Relaxed surfaces of AgSiGeP3 (Cc)

Miller indices refer to the conventional cell with roughly a = 6.7 Å, b = 11.5 Å, c = 6.7 Å, beta = 109.5°. A slab's termination, or an adsorbate's site, needn't be the most stable one. Unless it was free, the lattice is the bulk crystal's, which may come from another functional.

A (001) slab (4 Ag, 4 Ge, 12 P and 4 Si atoms), relaxed in r2SCAN with the first 12 atoms held:
24
Lattice="6.6184 0 0 3.3092 5.8284 0 0 0 24.65" pbc="T T F"
Ge 7.895 2.855 10.328
Ag 4.657 0.955 10.404
Si 4.752 4.861 10.362
P 3.554 3.056 11.074
P 6.819 4.723 11.087
P 6.968 0.866 11.193
Si 7.084 0.967 13.49
Ge 3.608 2.974 13.457
Ag 6.988 4.874 13.532
P 2.532 1.105 14.216
P 5.886 2.773 14.202
P 9.3 4.962 14.322
Ge 5.675 3.106 6.8
Si 2.405 1.059 7.664
Ag 8.948 4.962 7.703
P 4.51 1.252 7.755
P 7.778 2.849 7.989
P 4.729 4.94 8.079
P 2.004 2.132 16.309
Ge 6.105 2.125 16.503
Si 3.121 4.305 16.493
Ag 3.109 0.066 17.181
P 5.514 0.181 17.641
P 5.026 3.916 17.557

A (11-1) slab (6 Ag, 6 Ge, 18 P and 6 Si atoms), relaxed in r2SCAN with the first 12 atoms held:
36
Lattice="6.7023 0 0 -2.3026 7.456 0 0 0 27.7656" pbc="T T F"
Si 1.003 4.392 12.03
Ag 2.118 0.678 12.127
P 6.449 0.072 12.426
P -1.158 3.877 12.543
Ge 4.245 5.525 13.716
Ge 5.499 1.829 13.765
P 2.058 4.704 14.039
P 3.343 1.2 14.189
Si 2.203 2.749 15.246
Ag 0.994 6.484 15.333
P 0.069 2.076 15.736
P -1.364 5.899 15.689
P 0.517 4.361 7.414
P 2.096 0.792 7.732
Ag 2.951 4.486 7.697
Si 3.866 2.152 7.788
Ge 0.772 2.502 8.84
Ge -0.15 6.119 8.851
P 5.366 1.521 9.292
P 4.363 5.583 9.347
Si 3.143 7.032 10.44
Ag 4.245 3.377 10.496
P 1.872 2.761 10.875
P 1.011 6.392 10.916
Si 0.026 0.074 16.855
P 3.312 3.202 17.143
Ag -0.878 3.931 17.13
P 2.258 7.029 17.403
Ge 2.427 4.919 18.528
Ge 3.34 1.342 18.591
P 1.155 0.229 18.846
Si -1.154 5.438 19.19
P 0.466 4.045 19.323
Ag -0.424 1.786 19.925
P 3.821 4.6 20.38
P 3.997 2.391 20.608

A (101) slab (12 Ag, 12 Ge, 36 P and 12 Si atoms), relaxed in r2SCAN with the first 24 atoms held:
72
Lattice="10.6135 0 0 0 11.6567 0 0 0 24.3276" pbc="T T F"
P 1.282 1.105 11.102
Ge 5.272 2.855 11.123
Ge 10.579 2.974 11.123
P 6.589 4.723 11.102
P 1.238 8.601 11.117
P 6.545 8.884 11.117
Ag 5.26 6.783 11.225
Si 10.464 6.796 11.248
Si 5.158 10.689 11.248
Ag 10.566 10.702 11.225
P 6.531 0.866 11.275
P 1.224 4.962 11.275
P 9.179 2.773 13.068
P 3.872 3.056 13.068
P 9.223 6.933 13.052
Ge 2.599 8.683 13.073
Ge 7.906 8.802 13.073
P 3.916 10.552 13.052
Ag 2.587 0.955 13.176
Si 7.791 0.967 13.198
Si 2.485 4.861 13.198
Ag 7.893 4.874 13.176
P 3.857 6.695 13.226
P 9.164 10.79 13.226
P 6.592 1.168 6.504
P 1.285 4.661 6.504
P 6.688 8.514 7.257
P 1.381 8.971 7.257
P 1.38 0.912 7.417
P 6.687 4.916 7.417
Ag 0.337 6.685 7.517
Ag 5.644 10.801 7.517
Ge 5.706 2.738 7.712
Ge 0.399 3.09 7.712
Si 5.582 6.797 8.017
Si 0.275 10.688 8.017
Ag 7.547 1.092 8.905
Ag 2.24 4.736 8.905
P 3.733 6.723 9.105
P 9.039 10.762 9.105
P 3.912 2.801 9.24
P 9.219 3.027 9.24
Ge 7.921 8.719 9.178
Ge 2.615 8.766 9.178
Si 2.606 0.942 9.33
Si 7.913 4.886 9.33
P 9.25 6.749 9.33
P 3.943 10.736 9.33
P 6.497 1.029 15.016
P 1.19 4.799 15.016
P 6.536 8.65 14.976
P 1.229 8.835 14.976
Ge 5.174 2.932 15.051
Ge 10.481 2.897 15.051
P 1.121 0.891 15.152
P 6.428 4.938 15.152
Si 5.141 6.817 15.174
Si 10.448 10.668 15.174
Ag 10.267 6.754 15.302
Ag 4.96 10.731 15.302
Ge 8.375 8.406 16.396
Ge 3.068 9.08 16.396
Si 2.9 0.936 16.477
Si 8.206 4.892 16.477
Ag 8.27 0.826 16.707
Ag 2.963 5.002 16.707
P 3.997 2.745 17.025
P 9.303 3.084 17.025
P 4.125 7.15 17.1
P 9.432 10.335 17.1
P 9.045 6.597 17.563
P 3.738 10.888 17.563

A (021) slab (6 Ag, 6 Ge, 18 P and 6 Si atoms), relaxed in r2SCAN with the first 14 atoms held:
36
Lattice="6.6184 0 0 -1.3543 8.5507 0 0 0 26.8484" pbc="T T F"
P -0.132 7.629 11.119
Ag 3.302 4.591 11.465
P 5.614 3.953 11.938
Ag 2.325 1.001 12.2
P 4.637 0.483 12.803
Ge -0.078 5.942 12.803
P 2.2 5.533 13.459
Si 5.729 2.342 13.578
P 1.178 1.904 14.173
Si 3.398 7.285 14.294
P 5.465 6.66 14.688
Ge 2.254 3.734 15.023
P 4.532 3.051 15.384
Ag 1.347 0.013 15.729
P 1.147 8.317 7.538
Ag 0.206 0.362 7.764
P 0.266 4.887 8.3
Ag 4.682 5.789 8.401
Ge 3.092 1.557 8.853
P 5.403 1.553 9.251
Si 0.955 6.835 9.254
P 3.046 6.503 9.941
Si 0.001 3.383 9.961
P 2.092 2.741 10.442
Ge 4.218 8.274 10.79
P 2.312 7.875 16.113
Ag 5.695 4.943 16.572
Ge 4.467 1.306 17
P 1.465 4.429 17.174
P 0.122 1.207 17.599
Si 2.537 6.411 17.823
Ge -0.808 7.685 18.366
P 4.534 5.855 18.647
Si 1.281 2.764 18.884
P 3.263 1.382 19.023
P 1.309 7.78 19.329

A (13-3) slab (12 Ag, 12 Ge, 36 P and 12 Si atoms), relaxed in r2SCAN with the first 24 atoms held:
72
Lattice="11.512 0 0 -3.9245 11.0126 0 0 0 24.1075" pbc="T T F"
P 2.555 4.79 11.007
P -1.36 10.313 11.035
Si 0.851 0.672 11.1
Ge 8.351 0.715 11.089
Si 8.479 6.172 11.096
Ge 0.693 6.305 11.147
P 2.621 10.211 11.093
P 6.492 10.498 11.146
Ag 4.596 0.673 11.152
P 6.608 4.854 11.196
P -1.181 4.996 11.166
Ag 4.569 6.203 11.168
P 8.369 2.058 12.939
P 8.36 7.548 12.911
P 0.838 1.956 12.997
P 4.709 2.242 13.05
Si 6.656 3.429 13.004
Ge 2.643 3.472 12.993
Si 2.771 8.93 13
Ag -1.111 3.43 13.056
P 0.9 7.611 13.1
P 4.623 7.754 13.07
Ag -1.138 8.96 13.072
Ge 6.497 9.063 13.051
P -1.499 4.95 6.547
P 6.299 10.629 6.704
P -1.523 10.018 7.072
P 2.679 4.674 7.327
P 2.683 10.107 7.261
P 6.509 4.818 7.403
Ag 4.445 0.298 7.616
Ag 0.534 5.873 7.567
Si 8.404 0.235 7.78
Ge 0.62 0.268 7.784
Si 8.533 5.779 7.782
Ge 4.494 5.848 8.052
Ag -1.287 3.882 8.903
Ag 6.466 9.312 8.905
P 8.418 2.023 9.154
P 4.505 2.148 9.208
Si 2.684 3.414 9.157
P 8.347 7.511 9.244
P 0.727 7.704 9.212
P 4.544 7.771 9.185
Ge -1.277 9.013 9.151
Si 2.627 8.965 9.172
P 0.707 2.124 9.277
Ge 6.406 3.401 9.269
P 2.668 10.304 14.799
P 6.634 4.691 14.882
P 2.754 4.88 14.905
P -1.004 5.105 14.873
Ge 8.419 6.249 14.917
Si 0.994 0.719 14.959
Ge 4.654 0.816 15.019
Si 1.001 6.25 14.963
P 6.606 10.399 14.968
P -1.129 10.472 15.06
Ag 8.504 0.937 15.192
Ag 4.699 6.526 15.227
Si 6.908 2.898 16.244
Ge -1.002 3.283 16.241
Ge 2.774 8.515 16.345
Si 6.459 8.52 16.274
Ag 3.016 3.053 16.534
Ag -1.099 8.527 16.501
P 0.787 1.981 16.77
P 0.981 7.254 16.946
P 8.234 7.384 16.899
P 5.138 1.854 17.023
P 8.722 2.362 17.309
P 4.687 7.928 17.431
